Relaxed crystal structures

Al2CO (Pmc21), relaxed in r2SCAN:
{"group": "Pmc2_1", "cell": {"a": 3.277, "b": 5.357, "c": 5.05}, "sites": [["Al", "2a", 0, 0.3449, 0.002], ["Al", "2b", 0.5, 0.8315, 0], ["C", "2a", 0, 0.3112, 0.3831], ["O", "2b", 0.5, 0.8304, 0.3809]]}
